Relaxed structures: TiBi4

Films of TiBi4 were cut with (100) or (101) faces. Each has the bulk's composition, and bare surfaces. The in-plane lattice was held at the bulk's, and all atoms relaxed.

The (100) surface of TiBi4 (P4/mcc), 13.9 Å film, relaxed in PBEsol:
20
Lattice="6.9581 0 0 0 5.8119 0 0 0 24.5513" pbc="T T F"
Bi 5.892 0 6.564
Bi 1.067 2.906 6.564
Bi 2.237 0 7.626
Bi 4.721 2.906 7.626
Ti 0 1.453 8.88
Ti 0 4.359 8.88
Bi 4.636 0 9.933
Bi 2.322 2.906 9.933
Bi 1.196 0 11.15
Bi 5.762 2.906 11.15
Bi 5.762 0 13.401
Bi 1.196 2.906 13.401
Bi 2.322 0 14.618
Bi 4.636 2.906 14.618
Ti 0 1.453 15.671
Ti 0 4.359 15.671
Bi 4.721 0 16.926
Bi 2.237 2.906 16.926
Bi 1.067 0 17.988
Bi 5.892 2.906 17.988

The (101) surface of TiBi4 (P4/mcc), 8.9 Å film, relaxed in PBEsol:
20
Lattice="6.9581 0 0 0 9.0661 0 0 0 20.469" pbc="T T F"
Bi 1.222 5.687 6.666
Bi 4.725 0.872 7.063
Bi 0.996 1.756 7.065
Bi 4.826 6.413 7.072
Ti 6.951 8.222 7.219
Bi 5.893 3.708 8.505
Bi 2.429 8.039 8.689
Ti 0.003 6.382 9.266
Bi 2.361 4.57 9.374
Bi 5.688 8.964 9.863
Bi 1.27 1.719 10.606
Bi 4.597 6.112 11.095
Ti 6.955 4.3 11.203
Bi 4.529 2.643 11.78
Bi 1.065 6.974 11.964
Ti 0.007 2.46 13.25
Bi 2.233 0.744 13.406
Bi 2.132 4.269 13.397
Bi 5.962 8.926 13.404
Bi 5.736 4.995 13.803
